Relaxed structures: Pm-3m ScF3(110) on I4/mmm Bi2O2Se(103)

4 cells of ScF3(110) on 3 of Bi2O2Se(103), with [1-1-2] along [3-3-1]; the film is strained by +4.7% and +2.2% in the plane and −2.1% along its normal. The learned potential PET-MAD placed the film on the substrate, for up to three pairs of terminations. DFT then relaxed up to 6 Å on each side of the interface, with the rest of the substrate held and the rest of the film rigid, and the same atoms of each slab alone.

The interface (48 Bi, 84 F, 48 O, 28 Sc and 24 Se atoms), relaxed in r2SCAN+rVV10:
232
Lattice="-5.8267 -8.4443 0 5.8267 -8.4443 0 0 0 56" pbc="T T F"
O -1.971 -10.204 7.264
O 1.914 -10.204 7.264
O -0.029 -1.759 7.264
Bi -1.965 -12.443 7.793
Bi 1.919 -12.443 7.793
Bi -0.023 -3.998 7.793
Se -0.012 -14.897 8.058
Bi -3.964 -9.367 8.097
Bi -0.08 -9.367 8.097
Bi 3.804 -9.367 8.097
Se -1.955 -6.453 8.058
Se 1.93 -6.453 8.058
O -0.02 -11.511 8.602
O -1.963 -3.067 8.602
O 1.922 -3.067 8.602
O -1.952 -12.75 9.988
O 1.933 -12.75 9.988
O -0.009 -4.306 9.988
Bi -3.889 -6.596 10.391
Bi -0.004 -6.596 10.391
Bi 3.88 -6.596 10.391
Se -1.916 -9.255 10.621
Se 1.968 -9.255 10.621
Se 0.026 -0.81 10.621
Bi -0.011 -11.906 10.941
Bi -1.953 -3.462 10.941
Bi 1.931 -3.462 10.941
O -0.008 -14.091 11.409
O -1.95 -5.647 11.409
O 1.934 -5.647 11.409
O -3.885 -7.039 12.773
O 0 -7.039 12.773
O 3.885 -7.039 12.773
Bi -3.884 -9.292 13.309
Bi 0 -9.292 13.309
Bi 3.885 -9.292 13.309
Se -1.942 -11.931 13.476
Se 1.942 -11.931 13.476
Se 0 -3.487 13.476
Bi 0 -14.57 13.643
Bi -1.942 -6.126 13.643
Bi 1.942 -6.126 13.643
O 0 -16.823 14.179
O -1.942 -8.379 14.179
O 1.942 -8.379 14.179
O -3.884 -9.719 15.585
O 0 -9.719 15.585
O 3.885 -9.719 15.585
Bi 0 -11.972 16.12
Bi -1.942 -3.528 16.12
Bi 1.942 -3.528 16.12
Se -3.884 -6.167 16.288
Se 0 -6.167 16.288
Se 3.885 -6.167 16.288
Bi -1.942 -8.806 16.455
Bi 1.942 -8.806 16.455
Bi 0 -0.362 16.455
O -1.942 -11.059 16.99
O 1.942 -11.059 16.99
O 0 -2.615 16.99
O 0 -12.4 18.396
O -1.942 -3.955 18.396
O 1.942 -3.955 18.396
Bi 0 -14.653 18.932
Bi -1.942 -6.208 18.932
Bi 1.942 -6.208 18.932
Se -3.884 -8.848 19.099
Se 0 -8.848 19.099
Se 3.885 -8.848 19.099
Bi -1.942 -11.487 19.266
Bi 1.942 -11.487 19.266
Bi 0 -3.042 19.266
O -1.942 -13.74 19.802
O 1.942 -13.74 19.802
O 0 -5.295 19.802
O 0 -15.08 21.208
O -1.942 -6.636 21.208
O 1.942 -6.636 21.208
Bi -1.942 -8.889 21.743
Bi 1.942 -8.889 21.743
Bi 0 -0.444 21.743
Se 0 -11.528 21.911
Se -1.942 -3.084 21.911
Se 1.942 -3.084 21.911
Bi -3.885 -5.723 22.078
Bi 0 -5.723 22.078
Bi 3.885 -5.723 22.078
O -3.884 -7.976 22.613
O 0 -7.976 22.613
O 3.885 -7.976 22.613
O -1.893 -9.311 24.015
O 1.897 -9.316 24.026
O -0.001 -0.857 23.99
Bi -1.954 -11.512 24.543
Bi 1.924 -11.536 24.56
Bi -0.028 -3.182 24.616
Se 0.039 -14.219 24.733
Se 1.925 -5.752 24.767
Se -1.86 -5.75 24.807
Bi 3.93 -8.457 24.927
Bi -3.928 -8.436 24.876
Bi 0.007 -8.392 24.903
O -3.871 -10.613 25.387
O 3.864 -10.647 25.378
O -0.017 -10.667 25.499
O -2.02 -11.979 26.757
O 1.936 -12.044 26.768
O 0.009 -3.552 26.807
Bi 1.559 -14.305 27.16
Bi 3.683 -5.705 27.226
Se 0.04 -0.078 27.321
Bi -0.051 -5.561 27.521
Bi -3.823 -10.745 27.721
Se -1.951 -8.618 27.672
Se 1.958 -8.575 27.675
Bi -0.06 -11.181 27.753
Bi 3.71 -10.983 27.759
O -0.143 -13.402 28
O 1.931 -4.957 28.474
O -1.657 -4.7 28.651
F -2.023 -11.777 29.436
F 2.029 -11.837 29.383
F -3.849 -6.484 29.562
F 3.93 -6.52 29.552
F 3.844 -9.939 29.947
F -3.875 -9.829 29.968
Sc -2.862 -8.204 30.344
Sc 2.948 -8.238 30.32
Sc -2.755 -4.837 30.355
Sc 2.855 -4.846 30.357
F -1.763 -6.546 30.819
F 1.943 -6.558 30.943
F 1.471 -8.951 31.5
F -1.395 -8.936 31.517
F 1.415 -4.062 31.494
F -1.419 -4.057 31.619
F -1.46 -13.095 31.674
F 1.534 -13.082 31.669
F 4.392 -8.132 31.692
F -4.234 -8.037 31.767
Sc 0.049 -12.83 33.001
F 0.044 -10.721 33.022
Sc 0.05 -8.615 32.95
Sc -5.774 -8.483 33.012
F 0.041 -6.452 32.963
Sc 0.045 -4.285 32.984
F 0.066 -2.146 32.99
F 0.03 -14.871 33.241
F -1.407 -12.777 34.366
F 1.507 -12.777 34.366
F -4.32 -8.555 34.366
F -1.407 -8.555 34.366
F 1.507 -8.554 34.366
F 4.42 -8.554 34.366
F -1.407 -4.332 34.366
F 1.507 -4.332 34.366
F -2.864 -10.666 35.762
F 2.963 -10.666 35.762
Sc -2.864 -8.555 35.762
Sc 2.963 -8.555 35.762
F -2.864 -6.443 35.762
F 2.963 -6.443 35.762
Sc -2.864 -4.332 35.762
Sc 2.963 -4.332 35.762
F -1.407 -12.777 37.158
F 1.507 -12.777 37.158
F -4.32 -8.555 37.158
F -1.407 -8.555 37.158
F 1.507 -8.554 37.158
F 4.42 -8.554 37.158
F -1.407 -4.332 37.158
F 1.507 -4.332 37.158
F 0.05 -14.888 38.553
Sc 0.05 -12.777 38.553
F 0.05 -10.666 38.553
Sc 0.05 -8.555 38.553
F 0.05 -6.443 38.553
Sc 0.05 -4.332 38.553
F 0.05 -2.221 38.553
Sc 0.05 -0.11 38.553
F -1.407 -12.777 39.949
F 1.507 -12.777 39.949
F -4.32 -8.555 39.949
F -1.407 -8.555 39.949
F 1.507 -8.554 39.949
F 4.42 -8.554 39.949
F -1.407 -4.332 39.949
F 1.507 -4.332 39.949
F -2.864 -10.666 41.345
F 2.963 -10.666 41.345
Sc -2.864 -8.555 41.345
Sc 2.963 -8.555 41.345
F -2.864 -6.443 41.345
F 2.963 -6.443 41.345
Sc -2.864 -4.332 41.345
Sc 2.963 -4.332 41.345
F -1.407 -12.777 42.74
F 1.507 -12.777 42.74
F -4.32 -8.555 42.74
F -1.407 -8.555 42.74
F 1.507 -8.554 42.74
F 4.42 -8.554 42.74
F -1.407 -4.332 42.74
F 1.507 -4.332 42.74
F 0.049 -14.889 44.088
Sc 0.049 -12.772 44.119
F 0.049 -10.667 44.088
Sc 0.049 -8.55 44.119
F 0.049 -6.444 44.088
Sc 0.049 -4.328 44.119
F 0.049 -2.222 44.088
Sc 0.049 -0.106 44.119
F -1.285 -12.77 45.602
F 1.377 -12.772 45.608
F -4.449 -8.549 45.608
F -1.285 -8.548 45.602
F 1.377 -8.549 45.608
F 4.542 -8.548 45.602
F -1.285 -4.326 45.602
F 1.377 -4.327 45.608
F -2.869 -10.657 46.677
F 2.958 -10.657 46.677
F -2.869 -6.435 46.677
F 2.958 -6.435 46.677
Sc -2.866 -8.535 46.806
Sc 2.961 -8.535 46.806
Sc -2.866 -4.313 46.806
Sc 2.961 -4.313 46.806
F -2.872 -8.541 48.627
F 2.954 -8.541 48.627
F -2.872 -4.319 48.627
F 2.954 -4.319 48.627

The strained slab of Pm-3m ScF3(110) alone (84 F and 28 Sc atoms), relaxed in r2SCAN+rVV10:
112
Lattice="-5.8267 -8.4443 0 5.8267 -8.4443 0 0 0 33.6" pbc="T T F"
F -2.779 -12.71 6.721
F -2.782 -8.488 6.722
F 3.046 -8.487 6.722
F -2.779 -4.266 6.721
Sc -2.772 -12.707 8.532
Sc -2.772 -8.485 8.532
Sc 3.055 -8.485 8.532
Sc -2.772 -4.263 8.532
F -2.77 -10.599 8.694
F 3.056 -10.599 8.694
F -2.77 -6.377 8.694
F 3.056 -6.377 8.694
F -1.19 -12.713 9.749
F 1.472 -12.713 9.746
F -4.354 -8.491 9.746
F -1.189 -8.491 9.749
F 1.472 -8.491 9.746
F 4.637 -8.49 9.749
F -1.19 -4.268 9.749
F 1.472 -4.269 9.746
Sc 0.143 -12.717 11.233
Sc -5.684 -8.495 11.233
Sc 0.143 -8.495 11.233
Sc 0.143 -4.273 11.233
F 0.144 -14.827 11.271
F 0.144 -10.605 11.271
F 0.144 -6.383 11.271
F 0.144 -2.16 11.271
F -1.313 -12.717 12.613
F 1.6 -12.717 12.613
F -4.226 -8.495 12.613
F -1.313 -8.495 12.613
F 1.6 -8.495 12.613
F 4.514 -8.495 12.613
F -1.313 -4.272 12.613
F 1.6 -4.272 12.613
Sc -2.77 -12.717 14.009
F -2.77 -10.606 14.009
F 3.057 -10.606 14.009
Sc -2.77 -8.495 14.009
Sc 3.057 -8.495 14.009
F -2.77 -6.384 14.009
F 3.057 -6.384 14.009
Sc -2.77 -4.272 14.009
F -1.313 -12.717 15.405
F 1.6 -12.717 15.405
F -4.226 -8.495 15.405
F -1.313 -8.495 15.405
F 1.6 -8.495 15.405
F 4.514 -8.495 15.405
F -1.313 -4.272 15.405
F 1.6 -4.272 15.405
F 0.144 -14.828 16.801
Sc 0.144 -12.717 16.801
F 0.144 -10.606 16.801
Sc -5.683 -8.495 16.801
Sc 0.144 -8.495 16.801
F 0.144 -6.384 16.801
Sc 0.144 -4.272 16.801
F 0.144 -2.161 16.801
F -1.313 -12.717 18.196
F 1.6 -12.717 18.196
F -4.226 -8.495 18.196
F -1.313 -8.495 18.196
F 1.6 -8.495 18.196
F 4.514 -8.495 18.196
F -1.313 -4.272 18.196
F 1.6 -4.272 18.196
Sc -2.77 -12.717 19.592
F -2.77 -10.606 19.592
F 3.057 -10.606 19.592
Sc -2.77 -8.495 19.592
Sc 3.057 -8.495 19.592
F -2.77 -6.384 19.592
F 3.057 -6.384 19.592
Sc -2.77 -4.272 19.592
F -1.313 -12.717 20.988
F 1.6 -12.717 20.988
F -4.226 -8.495 20.988
F -1.313 -8.495 20.988
F 1.6 -8.495 20.988
F 4.514 -8.495 20.988
F -1.313 -4.272 20.988
F 1.6 -4.272 20.988
F 0.143 -14.829 22.335
F 0.143 -10.607 22.335
F 0.143 -6.385 22.335
F 0.143 -2.163 22.335
Sc 0.143 -12.712 22.366
Sc -5.684 -8.49 22.366
Sc 0.143 -8.49 22.366
Sc 0.143 -4.268 22.366
F -1.191 -12.71 23.85
F -1.191 -8.488 23.85
F 4.636 -8.488 23.85
F -1.191 -4.266 23.85
F 1.471 -12.712 23.856
F -4.355 -8.49 23.856
F 1.471 -8.49 23.856
F 1.471 -4.268 23.856
F -2.775 -10.597 24.924
F 3.052 -10.597 24.924
F -2.775 -6.375 24.924
F 3.052 -6.375 24.924
Sc -2.772 -12.697 25.054
Sc -2.772 -8.475 25.054
Sc 3.055 -8.475 25.054
Sc -2.772 -4.253 25.054
F -2.778 -12.703 26.874
F -2.778 -8.481 26.874
F 3.048 -8.481 26.874
F -2.778 -4.259 26.874
